Relaxed structures from a DFT study of an O vacancy holding one H in amorphous In-Ga-Zn oxide (In:Ga:Zn = 1:4:1)

They can include metastable forms and reference structures, such as a clean host or a free molecule. Learned potentials proposed many of the starting structures, and made any amorphous part.

A periodic cell (Ga48HIn12O101Zn12, charge +1), relaxed in HSE06:
174
Lattice="12.9088 0 0 0 12.9088 0 0 0 12.9088" pbc="T T T"
O 8.13 1.403 0.248
O 10.914 9.335 0.341
In 1.327 0.163 0.376
O 4.812 10.878 0.485
O 6.846 5.95 0.601
Ga 7.32 4.109 0.667
O 12.533 1.3 0.757
Ga 6.214 9.746 0.859
O 0.138 3.749 0.971
Zn 10.969 0.153 1.075
Ga 0.909 5.421 1.068
O 7.817 10.703 1.131
O 12.864 11.513 1.137
Ga 4.611 12.597 1.133
O 10.191 2.11 1.286
Ga 8.909 6.568 1.3
O 4.263 6.771 1.32
In 11.876 7.925 1.548
O 3.912 2.894 1.573
O 2.852 12.578 1.622
O 8.878 4.759 1.706
O 2.393 9.754 1.908
Ga 11.827 2.711 2.022
O 7.009 2.893 2.025
Ga 8.547 1.736 2.141
O 0.659 6.91 2.105
Ga 6.01 7.004 2.092
O 7.744 7.715 2.165
O 5.447 8.885 2.352
O 10.289 7.067 2.455
Ga 0.791 10.553 2.506
O 5.377 0.402 2.622
O 9.286 12.845 2.739
Ga 2.609 3.146 2.84
O 1.827 4.777 2.798
Zn 3.501 5.873 2.901
Ga 8.398 11.119 2.922
Ga 3.678 9.053 2.99
O 12.713 9.147 3.089
In 5.414 2.423 3.155
O 11.39 4.098 3.191
O 1.783 1.642 3.425
Ga 9.559 4.345 3.375
O 11.848 1.364 3.509
O 5.441 6.035 3.545
Zn 2.762 12.84 3.562
O 2.867 7.542 3.745
O 8.941 2.588 3.815
Ga 0.872 7.767 3.834
O 9.45 9.966 3.827
O 1.288 11.598 3.893
In 9.017 7.882 3.97
O 6.94 11.169 4.016
O 3.973 3.58 4.11
Ga 10.53 0.239 4.193
Zn 0.048 4.757 4.17
O 4.204 10.093 4.394
Zn 5.747 12.554 4.372
O 8.84 5.64 4.49
Zn 6.125 9.503 4.527
Ga 0.387 1.615 4.629
O 11.44 11.636 4.64
O 12.743 6.525 4.776
O 7.175 7.968 5.028
O 6.127 1.519 5.107
Ga 5.978 6.576 5.226
O 3.909 12.717 5.196
O 0.512 3.272 5.37
O 10.407 8.311 5.541
O 1.411 8.577 5.463
Ga 10.57 10.177 5.512
Ga 0.318 11.454 5.459
In 8.084 1.958 5.697
O 9.679 0.642 5.758
Ga 3.888 4.405 5.774
Ga 2.934 7.551 5.773
Ga 3.526 10.979 5.867
O 0.459 0.382 6.006
O 4.745 7.737 5.993
O 2.632 5.715 6.09
Ga 11.645 7.118 6.095
O 5.603 4.989 6.175
Ga 8.892 5.331 6.285
Zn 4.428 1.274 6.443
O 12.332 10.216 6.529
O 1.877 10.985 6.601
O 3.17 2.971 6.74
O 8.108 3.712 6.696
O 10.626 5.673 6.674
O 9.511 10.902 6.912
Ga 1.363 3.383 7.006
O 4.838 10.436 7.051
Ga 0.977 9.383 7.239
O 7.703 6.115 7.5
Ga 9.893 12.652 7.461
Zn 5.324 8.584 7.621
O 12.49 7.602 7.723
O 2.436 8.113 7.657
H 4.533 3.186 7.8
Ga 6.601 4.487 7.834
O 0.407 4.716 7.816
Ga 0.356 0.414 7.853
O 5.442 2.834 7.928
O 8.54 1.026 8.068
Zn 11.397 4.788 8.138
In 1.582 6.307 8.14
O 4.591 0.287 8.206
O 11.523 0.11 8.304
O 0.79 2.167 8.295
Ga 5.091 11.449 8.562
O 10.875 3.04 8.714
In 8.63 10.091 8.697
O 9.533 8.146 8.797
O 6.998 8.735 8.834
O 6.921 11.492 8.765
Ga 7.974 7.152 8.974
Ga 9.172 2.457 9.079
Ga 11.241 7.551 9.096
O 7.846 3.723 9.243
O 3.031 5.205 9.222
O 1.253 9.8 9.209
O 1.506 12.741 9.17
Ga 5.109 1.63 9.349
O 4.709 7.656 9.255
Ga 4.795 5.754 9.441
O 9.455 11.882 9.417
Ga 12.457 2.741 9.589
O 10.969 5.839 9.723
In 2.936 8.672 9.722
Ga 7.825 12.82 9.662
O 4.37 10.373 9.887
O 1.327 7.057 10.232
Ga 1.107 11.299 10.212
Zn 2.07 1.309 10.301
O 6.654 1.301 10.253
O 3.767 2.262 10.374
Zn 5.803 9.205 10.418
In 11.007 12.826 10.483
O 7.494 6.233 10.553
O 9.459 1.468 10.674
O 11.561 8.35 10.721
O 12.538 1.349 10.81
O 0.428 3.852 10.767
Ga 7.212 4.295 10.822
Zn 1.853 5.097 10.751
O 12.328 11.298 10.947
O 8.843 9.709 11.22
O 4.852 6.046 11.402
Ga 0.257 7.77 11.52
O 7.472 12.148 11.495
In 10.872 5.347 11.72
O 3.283 8.389 11.826
Ga 10.048 8.524 11.812
O 2.06 11.708 11.785
Ga 6.434 6.835 11.949
O 11.122 3.363 12.002
Ga 6.773 0.847 12.082
O 6.055 3.559 12.127
O 8.572 4.04 12.086
O 1.925 1.9 12.241
O 6.3 8.639 12.243
Ga 9.547 2.429 12.314
Ga 0.052 2.691 12.271
In 4.045 2.653 12.429
Ga 8.703 11.14 12.382
O 9.582 6.864 12.483
O 0.683 9.236 12.533
O 10.341 11.998 12.543
Ga 3.572 6.717 12.563
Ga 12.179 10.525 12.598
O 5.061 0.807 12.669
O 2.251 5.44 12.658
O 12.45 6.444 12.682
In 2.829 10.099 12.828

A periodic cell (Ga48HIn12O101Zn12, charge +1), relaxed in r2SCAN:
174
Lattice="12.9088 0 0 0 12.9088 0 0 0 12.9088" pbc="T T T"
O 8.039 1.182 0.325
O 10.853 9.28 0.329
In 1.275 0.151 0.371
O 6.9 5.939 0.528
O 4.762 10.814 0.506
O 12.471 1.294 0.739
Ga 7.239 4.091 0.681
Ga 6.188 9.691 0.836
O 0.086 3.769 0.955
Ga 0.951 5.41 1.081
O 7.773 10.678 1.11
Zn 10.934 0.091 1.157
O 12.786 11.52 1.183
Ga 4.514 12.52 1.189
O 10.113 2.043 1.296
Ga 8.95 6.505 1.257
O 4.31 6.618 1.334
In 11.891 7.914 1.534
O 3.806 2.783 1.621
O 8.84 4.706 1.688
O 2.76 12.538 1.679
Ga 11.761 2.702 1.998
O 6.949 2.869 2.025
O 2.362 9.715 1.961
O 0.727 6.951 2.058
Ga 6.042 6.974 2.078
O 7.781 7.682 2.123
Ga 8.457 1.665 2.152
O 5.44 8.833 2.341
O 10.317 6.994 2.447
Ga 0.757 10.555 2.535
O 5.368 0.356 2.614
O 9.261 12.798 2.748
O 1.768 4.779 2.819
Ga 2.543 3.146 2.893
Ga 8.355 11.09 2.911
Zn 3.58 5.776 2.981
Ga 3.688 9.043 3.023
In 5.343 2.402 3.149
O 12.69 9.13 3.112
O 11.329 4.073 3.186
Ga 9.489 4.285 3.368
O 11.806 1.345 3.486
O 1.74 1.64 3.484
O 5.539 6.014 3.56
Zn 2.728 12.855 3.624
O 8.873 2.533 3.814
O 2.921 7.488 3.754
Ga 0.916 7.756 3.805
O 9.44 9.952 3.791
In 9.034 7.858 3.935
O 1.28 11.587 3.923
O 6.914 11.15 4.036
O 3.956 3.714 4.077
Zn 12.896 4.745 4.144
Ga 10.492 0.225 4.198
O 4.211 10.085 4.435
Zn 5.708 12.529 4.385
O 8.766 5.56 4.512
Ga 0.312 1.629 4.647
Zn 6.129 9.484 4.601
O 11.439 11.633 4.625
O 12.773 6.52 4.744
O 6.099 1.535 5.068
O 7.227 7.973 5.057
Ga 6.058 6.544 5.249
O 3.91 12.765 5.224
O 0.404 3.288 5.395
O 10.43 8.332 5.494
O 1.436 8.569 5.45
Ga 10.551 10.193 5.49
Ga 0.306 11.461 5.481
In 8.029 1.936 5.716
O 9.672 0.652 5.767
Ga 3.913 4.371 5.845
Ga 2.972 7.55 5.768
Ga 3.535 11.031 5.899
O 0.443 0.392 6.016
O 4.795 7.716 5.996
Ga 11.698 7.18 6.051
O 5.66 4.93 6.163
O 2.674 5.721 6.158
Ga 8.945 5.276 6.301
Zn 4.511 1.411 6.496
O 12.326 10.219 6.545
O 1.877 11 6.626
O 3.118 2.924 6.67
O 10.646 5.785 6.669
O 8.712 3.525 6.834
O 9.496 10.953 6.87
Ga 1.356 3.389 6.986
O 4.873 10.5 7.067
Ga 0.988 9.389 7.24
O 7.664 6.013 7.447
Ga 9.906 12.689 7.461
Zn 5.26 8.643 7.61
O 12.552 7.647 7.694
O 2.488 8.16 7.659
O 5.736 2.727 7.81
O 0.421 4.722 7.834
Ga 0.371 0.434 7.859
Ga 6.247 4.547 8.009
O 8.521 1.081 8.079
Zn 11.427 4.846 8.085
In 1.583 6.345 8.122
O 4.516 0.313 8.227
O 11.529 0.19 8.295
O 0.813 2.195 8.331
Ga 9.065 2.783 8.582
O 9.579 8.268 8.588
Ga 5.137 11.521 8.595
O 10.85 3.143 8.749
Ga 8.024 7.299 8.675
O 6.982 8.826 8.715
In 8.596 10.205 8.672
O 6.957 11.687 8.804
Ga 11.244 7.625 9.033
Ga 5.049 1.766 9.207
O 1.231 9.803 9.246
O 1.5 12.733 9.176
O 2.968 5.23 9.275
O 4.729 7.696 9.272
O 7.759 3.908 9.361
O 9.503 11.916 9.391
Ga 4.708 5.803 9.455
Ga 12.443 2.808 9.563
O 10.912 5.912 9.644
Ga 7.962 0.094 9.736
In 2.944 8.709 9.75
O 4.415 10.391 9.896
Zn 2.084 1.321 10.235
O 1.309 7.096 10.221
Ga 1.094 11.309 10.245
O 3.739 2.308 10.34
H 7.981 5.577 10.291
O 6.577 1.45 10.415
O 7.681 6.507 10.386
Zn 5.835 9.207 10.408
In 11.01 12.903 10.466
O 9.347 1.371 10.687
O 11.54 8.388 10.683
O 12.539 1.422 10.785
O 0.225 4.023 10.809
Zn 1.778 5.14 10.776
Ga 7.03 3.246 10.901
O 12.319 11.376 10.98
O 8.83 9.664 11.181
O 4.914 6.028 11.36
O 7.438 12.071 11.446
Ga 0.254 7.852 11.493
In 11.098 5.302 11.612
Ga 10.017 8.447 11.786
O 2.073 11.71 11.805
Ga 6.515 6.777 11.864
O 3.258 8.327 11.868
O 11.018 3.323 12.057
O 8.351 3.752 12.092
Ga 6.643 0.607 12.218
O 1.851 1.909 12.197
O 6.32 8.586 12.205
Ga 9.496 2.287 12.339
Ga 12.879 2.691 12.271
O 5.823 3.493 12.269
O 9.639 6.748 12.432
Ga 8.69 11.084 12.37
In 3.91 2.592 12.456
O 0.623 9.305 12.544
Ga 3.626 6.646 12.574
Ga 12.045 10.576 12.618
O 10.339 11.922 12.593
O 4.903 0.682 12.66
O 2.303 5.351 12.661
O 12.525 6.48 12.652
In 2.76 10.051 12.863

A periodic cell (Ga48HIn12O101Zn12, charge +1), relaxed in HSE06:
174
Lattice="12.9088 0 0 0 12.9088 0 0 0 12.9088" pbc="T T T"
O 8.045 1.18 0.338
O 10.892 9.259 0.339
In 1.287 0.151 0.359
O 6.895 5.922 0.531
O 4.758 10.809 0.509
O 12.496 1.295 0.744
Ga 7.242 4.076 0.681
Ga 6.184 9.688 0.834
O 0.096 3.766 0.953
Zn 10.965 0.085 1.141
Ga 0.952 5.406 1.08
O 7.767 10.673 1.122
O 12.809 11.518 1.167
Ga 4.514 12.511 1.192
O 10.134 2.023 1.29
Ga 8.938 6.497 1.263
O 4.311 6.657 1.308
O 3.822 2.779 1.613
In 11.877 7.896 1.557
O 8.84 4.702 1.689
O 2.761 12.555 1.668
O 2.374 9.733 1.941
Ga 11.773 2.696 1.994
O 6.962 2.862 2.033
Ga 8.476 1.661 2.148
O 0.685 6.915 2.084
Ga 6.03 6.975 2.075
O 7.768 7.663 2.127
O 5.438 8.84 2.345
O 10.294 7.002 2.453
Ga 0.769 10.557 2.521
O 5.345 0.349 2.623
O 1.809 4.777 2.798
O 9.251 12.802 2.769
Ga 2.571 3.143 2.896
Zn 3.549 5.823 2.94
Ga 8.352 11.094 2.918
Ga 3.684 9.061 3.017
In 5.355 2.385 3.139
O 12.709 9.129 3.092
O 11.337 4.069 3.174
Ga 9.502 4.292 3.362
O 11.807 1.348 3.494
O 1.74 1.653 3.486
O 5.495 6.023 3.549
Zn 2.721 12.864 3.622
O 2.897 7.519 3.743
O 8.894 2.541 3.799
Ga 0.899 7.756 3.816
O 9.43 9.947 3.792
In 9.021 7.861 3.938
O 1.272 11.59 3.913
O 6.919 11.153 4.044
O 3.975 3.647 4.098
Ga 10.493 0.229 4.203
Zn 12.877 4.75 4.166
O 4.204 10.094 4.43
Zn 5.715 12.536 4.391
O 8.785 5.553 4.516
Ga 0.317 1.631 4.647
Zn 6.125 9.487 4.583
O 11.431 11.636 4.626
O 12.75 6.527 4.755
O 7.21 7.956 5.037
O 6.125 1.534 5.062
Ga 6.022 6.55 5.234
O 3.912 12.77 5.227
O 0.407 3.286 5.395
O 10.421 8.334 5.489
O 1.423 8.553 5.46
Ga 10.549 10.193 5.485
Ga 0.304 11.463 5.473
In 8.046 1.949 5.67
O 9.665 0.659 5.769
Ga 3.908 4.365 5.835
Ga 2.962 7.548 5.764
Ga 3.539 11.04 5.896
O 0.433 0.391 6.015
O 4.78 7.731 5.987
O 2.682 5.724 6.141
Ga 11.679 7.182 6.067
O 5.646 4.948 6.162
Ga 8.941 5.279 6.304
Zn 4.508 1.416 6.501
O 12.327 10.22 6.53
O 1.878 10.992 6.604
O 3.108 2.937 6.682
O 10.632 5.789 6.694
O 8.696 3.519 6.815
O 9.495 10.963 6.861
Ga 1.348 3.397 6.99
O 4.875 10.511 7.063
Ga 0.985 9.393 7.231
O 7.673 6.005 7.463
Ga 9.901 12.696 7.464
Zn 5.249 8.651 7.608
O 12.531 7.657 7.701
O 2.476 8.157 7.659
O 5.731 2.741 7.821
O 0.427 4.751 7.809
Ga 0.357 0.449 7.856
Ga 6.233 4.559 8.006
O 8.546 1.078 8.115
Zn 11.441 4.864 8.111
In 1.586 6.354 8.127
O 4.54 0.316 8.231
O 11.521 0.19 8.298
O 0.775 2.209 8.324
Ga 9.053 2.799 8.552
O 9.569 8.274 8.602
In 8.585 10.207 8.634
Ga 5.152 11.523 8.591
Ga 8.02 7.3 8.685
O 6.983 8.826 8.71
O 10.829 3.164 8.767
O 6.97 11.686 8.811
Ga 11.237 7.639 9.045
Ga 5.072 1.761 9.212
O 1.249 9.825 9.229
O 1.483 12.752 9.174
O 2.96 5.247 9.281
O 4.714 7.706 9.267
O 7.76 3.905 9.371
O 9.511 11.884 9.391
Ga 4.696 5.817 9.458
Ga 12.411 2.784 9.579
O 10.937 5.929 9.67
In 2.938 8.722 9.739
Ga 7.988 0.079 9.753
O 4.421 10.392 9.879
Zn 2.099 1.326 10.236
H 7.916 5.549 10.241
O 1.298 7.111 10.215
Ga 1.096 11.319 10.237
O 6.598 1.442 10.421
O 3.767 2.287 10.354
O 7.671 6.488 10.383
Zn 5.825 9.198 10.409
In 11.013 12.874 10.462
O 9.373 1.318 10.735
O 11.537 8.397 10.693
O 12.516 1.411 10.799
O 0.233 3.995 10.8
Zn 1.756 5.152 10.776
Ga 7.045 3.23 10.908
O 12.326 11.37 10.981
O 8.826 9.642 11.231
O 4.914 6.038 11.357
Ga 0.246 7.849 11.496
O 7.458 12.064 11.458
In 11.087 5.308 11.625
O 3.264 8.349 11.844
Ga 10.028 8.441 11.81
O 2.074 11.71 11.798
Ga 6.518 6.766 11.871
O 11.024 3.337 12.066
O 8.356 3.726 12.103
Ga 6.667 0.598 12.223
O 1.864 1.901 12.193
O 6.31 8.572 12.212
Ga 9.516 2.279 12.343
Ga 12.887 2.69 12.27
O 5.831 3.485 12.265
O 9.639 6.744 12.448
Ga 8.698 11.073 12.388
In 3.937 2.556 12.46
O 0.644 9.307 12.521
Ga 3.623 6.672 12.553
Ga 12.066 10.562 12.616
O 10.353 11.888 12.613
O 4.933 0.668 12.672
O 2.285 5.402 12.654
O 12.514 6.482 12.651
In 2.762 10.055 12.847

A periodic cell (Ga48HIn12O101Zn12, charge +1), relaxed in r2SCAN:
174
Lattice="12.9088 0 0 0 12.9088 0 0 0 12.9088" pbc="T T T"
In 2.92 10.197 0.016
O 8.157 1.46 0.197
In 1.241 0.065 0.339
O 10.78 9.427 0.365
O 4.942 10.888 0.431
Ga 7.369 4.07 0.559
O 6.781 5.867 0.582
O 12.464 1.236 0.702
O 0.208 3.667 0.941
Ga 6.279 9.691 0.864
Zn 10.873 0.153 1.023
Ga 4.626 12.604 1.04
Ga 0.734 5.422 1.14
O 7.845 10.729 1.06
O 12.854 11.416 1.13
O 10.209 2.176 1.25
Ga 8.889 6.619 1.26
O 4.2 6.693 1.388
O 2.834 12.289 1.423
In 11.858 8.016 1.545
O 3.93 2.878 1.622
O 8.941 4.781 1.582
O 2.382 9.566 1.919
Ga 11.864 2.684 1.998
O 7.027 2.902 1.981
Ga 8.59 1.8 2.105
Ga 5.983 6.932 2.074
O 7.688 7.734 2.11
O 0.47 6.821 2.265
O 5.425 8.821 2.314
O 10.251 7.114 2.421
Ga 0.831 10.491 2.502
O 4.987 0.381 2.704
O 9.36 12.855 2.661
O 1.79 4.722 2.797
Ga 8.436 11.14 2.842
Ga 2.609 3.103 2.861
Zn 3.522 5.72 2.986
Ga 3.661 8.871 3.008
In 5.425 2.444 3.145
O 11.458 4.139 3.124
O 12.709 9.146 3.173
Ga 9.629 4.396 3.269
O 1.878 1.53 3.393
Zn 2.933 12.755 3.401
O 11.927 1.374 3.481
O 5.491 5.96 3.562
O 9.047 2.641 3.749
O 2.856 7.379 3.815
O 9.446 9.993 3.808
O 6.904 11.189 3.848
Ga 0.851 7.727 3.891
In 8.995 7.915 3.935
O 1.414 11.552 3.855
Ga 10.637 0.193 4.115
Zn 0.096 4.761 4.15
O 3.968 3.618 4.15
O 8.845 5.682 4.377
Zn 6.154 9.503 4.403
O 4.226 9.974 4.356
Zn 5.793 12.598 4.383
Ga 0.481 1.578 4.599
O 11.532 11.585 4.559
O 6.306 1.518 4.906
O 12.822 6.473 4.926
O 7.145 7.973 5.013
Ga 5.987 6.532 5.24
O 3.936 12.611 5.208
O 0.618 3.252 5.321
Ga 0.402 11.406 5.406
O 10.409 8.3 5.516
O 1.473 8.544 5.489
Ga 10.619 10.168 5.483
In 8.209 1.911 5.591
O 9.787 0.587 5.681
Ga 3.544 10.845 5.809
Ga 3.961 4.286 5.888
Ga 2.887 7.365 5.864
O 0.549 0.336 5.964
Ga 11.645 7.133 6.132
O 4.707 7.565 6.07
Ga 8.94 5.384 6.158
O 2.605 5.507 6.207
O 5.67 4.899 6.26
Zn 3.806 1.074 6.489
O 8.196 3.725 6.525
O 12.37 10.182 6.479
O 10.644 5.653 6.626
O 1.925 10.941 6.596
O 3.22 2.847 6.817
O 9.532 10.866 6.879
Ga 1.408 3.446 6.98
O 4.886 10.357 6.994
Ga 1.003 9.347 7.231
O 7.745 6.149 7.434
Ga 9.914 12.616 7.41
Zn 5.333 8.52 7.613
Ga 6.894 4.457 7.713
O 2.413 7.995 7.697
Ga 0.358 0.399 7.805
O 12.456 7.585 7.783
O 8.575 1.054 7.938
O 0.328 4.619 7.913
O 4.622 0.286 8.102
O 0.896 2.126 8.222
Zn 11.279 4.798 8.159
O 11.543 0.055 8.255
In 1.403 6.284 8.311
Ga 5.137 11.399 8.479
O 11.009 2.965 8.579
In 8.627 10.111 8.721
O 6.942 11.546 8.709
O 9.547 8.162 8.827
O 6.978 8.732 8.817
Ga 9.325 2.417 8.974
Ga 7.993 7.166 8.959
O 8.163 3.803 9.107
O 1.219 9.757 9.143
O 1.498 12.654 9.099
O 5.719 4.394 9.184
Ga 11.252 7.563 9.207
O 2.908 5.146 9.271
O 4.706 7.583 9.262
Ga 4.938 1.495 9.403
O 9.447 11.938 9.357
Ga 12.604 2.837 9.481
Ga 4.551 5.777 9.647
Ga 7.825 12.905 9.613
O 10.902 5.826 9.741
In 2.902 8.663 9.744
O 4.394 10.341 9.806
O 6.614 1.45 10.056
Ga 1.054 11.236 10.153
Zn 1.914 1.208 10.308
O 3.602 2.154 10.29
O 1.302 7.118 10.262
O 7.375 6.179 10.431
Zn 5.781 9.175 10.445
In 11.027 12.83 10.451
O 9.431 1.463 10.586
Ga 7.145 4.169 10.59
O 12.586 1.36 10.684
O 0.489 3.847 10.788
O 11.568 8.291 10.852
Zn 2.013 4.927 10.973
O 12.296 11.237 10.953
O 8.803 9.823 11.128
O 7.385 12.361 11.429
O 4.791 6.083 11.503
In 10.591 5.318 11.736
Ga 0.283 7.498 11.724
O 1.995 11.596 11.724
O 3.382 8.52 11.836
Ga 9.975 8.608 11.805
O 11.133 3.335 11.918
O 8.607 4.086 11.934
Ga 6.477 6.789 11.926
Ga 6.718 1.169 11.992
O 6.202 3.311 12.03
H 3.229 4.284 12.018
O 1.856 1.773 12.243
Ga 9.569 2.423 12.24
Ga 0.025 2.645 12.222
O 6.355 8.597 12.227
Ga 8.606 11.285 12.278
In 3.892 2.699 12.415
O 9.333 6.964 12.39
O 10.243 12.127 12.432
O 5.018 0.88 12.619
Ga 3.502 6.854 12.642
Ga 12.21 10.396 12.579
O 1.82 6.1 12.66
O 12.15 6.336 12.825
O 0.563 9.012 12.756

A periodic cell (Ga48HIn12O101Zn12, charge +1), relaxed in HSE06:
174
Lattice="12.9088 0 0 0 12.9088 0 0 0 12.9088" pbc="T T T"
In 2.985 10.239 0.002
O 8.171 1.485 0.194
In 1.239 0.051 0.335
O 10.77 9.43 0.372
O 4.973 10.912 0.431
Ga 7.38 4.075 0.551
O 6.759 5.857 0.581
O 12.476 1.225 0.717
O 0.204 3.658 0.943
Ga 6.292 9.693 0.864
Zn 10.869 0.161 1.018
Ga 4.643 12.624 1.044
Ga 0.725 5.412 1.118
O 7.854 10.726 1.066
O 12.876 11.404 1.115
O 10.223 2.178 1.241
Ga 8.904 6.627 1.266
O 4.193 6.749 1.371
O 2.851 12.313 1.403
In 11.877 8.014 1.532
O 3.936 2.849 1.629
O 8.942 4.794 1.585
O 2.42 9.598 1.884
Ga 11.869 2.679 2.006
O 7.04 2.907 1.974
Ga 8.606 1.817 2.096
Ga 5.978 6.929 2.069
O 7.686 7.711 2.115
O 0.456 6.785 2.265
O 5.439 8.832 2.312
O 10.257 7.146 2.414
Ga 0.857 10.481 2.478
O 4.998 0.377 2.706
O 9.365 12.861 2.666
O 1.816 4.705 2.794
Ga 8.444 11.144 2.847
Ga 2.64 3.094 2.887
Zn 3.484 5.768 2.943
Ga 3.667 8.88 2.992
In 5.449 2.428 3.131
O 11.466 4.133 3.122
O 12.746 9.135 3.145
Ga 9.645 4.408 3.263
O 1.875 1.534 3.41
Zn 2.929 12.762 3.398
O 11.925 1.377 3.495
O 5.448 5.967 3.548
O 9.061 2.657 3.735
O 2.834 7.412 3.798
O 9.438 9.991 3.818
O 6.916 11.192 3.849
O 1.41 11.547 3.838
Ga 0.843 7.713 3.889
In 9.002 7.914 3.938
Ga 10.636 0.197 4.123
Zn 0.106 4.76 4.15
O 4 3.536 4.173
O 4.231 9.969 4.349
O 8.878 5.684 4.385
Zn 6.164 9.498 4.374
Zn 5.804 12.601 4.387
Ga 0.479 1.581 4.608
O 11.522 11.588 4.568
O 6.359 1.513 4.869
O 12.794 6.474 4.913
O 7.137 7.948 4.989
Ga 5.959 6.529 5.223
O 3.943 12.614 5.212
O 0.613 3.248 5.331
Ga 0.403 11.404 5.392
O 10.412 8.304 5.513
O 1.453 8.502 5.508
Ga 10.618 10.168 5.491
In 8.229 1.938 5.564
O 9.779 0.599 5.682
Ga 3.556 10.845 5.796
Ga 3.968 4.262 5.878
Ga 2.873 7.341 5.873
O 0.542 0.33 5.966
Ga 11.642 7.133 6.138
O 4.692 7.559 6.065
O 5.671 4.899 6.249
Ga 8.944 5.385 6.165
O 2.624 5.487 6.166
Zn 3.777 1.06 6.512
O 8.191 3.728 6.522
O 12.376 10.185 6.467
O 1.931 10.925 6.559
O 10.633 5.671 6.656
O 3.204 2.844 6.826
O 9.532 10.871 6.885
Ga 1.401 3.461 6.988
O 4.878 10.358 6.997
Ga 1.008 9.347 7.217
O 7.752 6.146 7.442
Ga 9.903 12.622 7.411
Zn 5.316 8.518 7.605
Ga 6.888 4.468 7.709
O 2.403 7.979 7.707
Ga 0.331 0.41 7.802
O 12.434 7.594 7.793
O 0.345 4.663 7.886
O 8.578 1.04 7.958
O 4.608 0.269 8.118
O 0.85 2.141 8.221
Zn 11.309 4.803 8.165
O 11.523 0.063 8.261
In 1.381 6.309 8.368
Ga 5.138 11.389 8.48
O 10.99 2.982 8.603
In 8.619 10.11 8.711
O 6.939 11.539 8.719
O 9.529 8.168 8.836
O 6.974 8.734 8.807
Ga 9.311 2.411 8.982
Ga 7.98 7.171 8.96
O 8.138 3.784 9.104
O 1.244 9.789 9.117
O 1.467 12.67 9.1
O 5.723 4.444 9.181
Ga 11.229 7.57 9.207
O 2.898 5.178 9.298
O 4.693 7.604 9.266
Ga 4.932 1.453 9.429
O 9.441 11.918 9.367
Ga 12.56 2.787 9.514
Ga 7.827 12.893 9.618
Ga 4.544 5.802 9.652
In 2.896 8.684 9.743
O 10.919 5.833 9.751
O 4.396 10.348 9.812
O 6.609 1.431 10.052
Ga 1.041 11.244 10.147
Zn 1.902 1.224 10.304
O 3.606 2.135 10.303
O 1.292 7.18 10.271
O 7.376 6.196 10.445
Zn 5.785 9.171 10.434
In 11.011 12.8 10.458
O 9.439 1.463 10.59
Ga 7.149 4.193 10.586
O 12.557 1.325 10.709
O 0.515 3.784 10.78
O 11.545 8.294 10.852
Zn 2.046 4.843 10.995
O 12.293 11.217 10.958
O 8.79 9.819 11.146
O 7.401 12.377 11.44
O 4.774 6.115 11.502
In 10.586 5.32 11.731
Ga 0.247 7.497 11.713
O 1.98 11.576 11.725
O 3.342 8.544 11.836
Ga 9.965 8.613 11.821
O 11.142 3.343 11.907
O 8.626 4.102 11.929
Ga 6.462 6.79 11.937
Ga 6.738 1.193 11.987
O 6.234 3.314 12.016
H 3.319 4.278 12.03
O 1.852 1.754 12.248
Ga 9.578 2.436 12.228
Ga 0.019 2.627 12.238
O 6.339 8.597 12.232
Ga 8.608 11.285 12.282
In 3.876 2.667 12.434
O 9.345 6.963 12.401
O 10.239 12.13 12.432
O 5.043 0.892 12.624
O 1.839 6.047 12.646
Ga 3.477 6.879 12.631
Ga 12.21 10.379 12.585
O 12.153 6.311 12.807
O 0.5 8.956 12.81
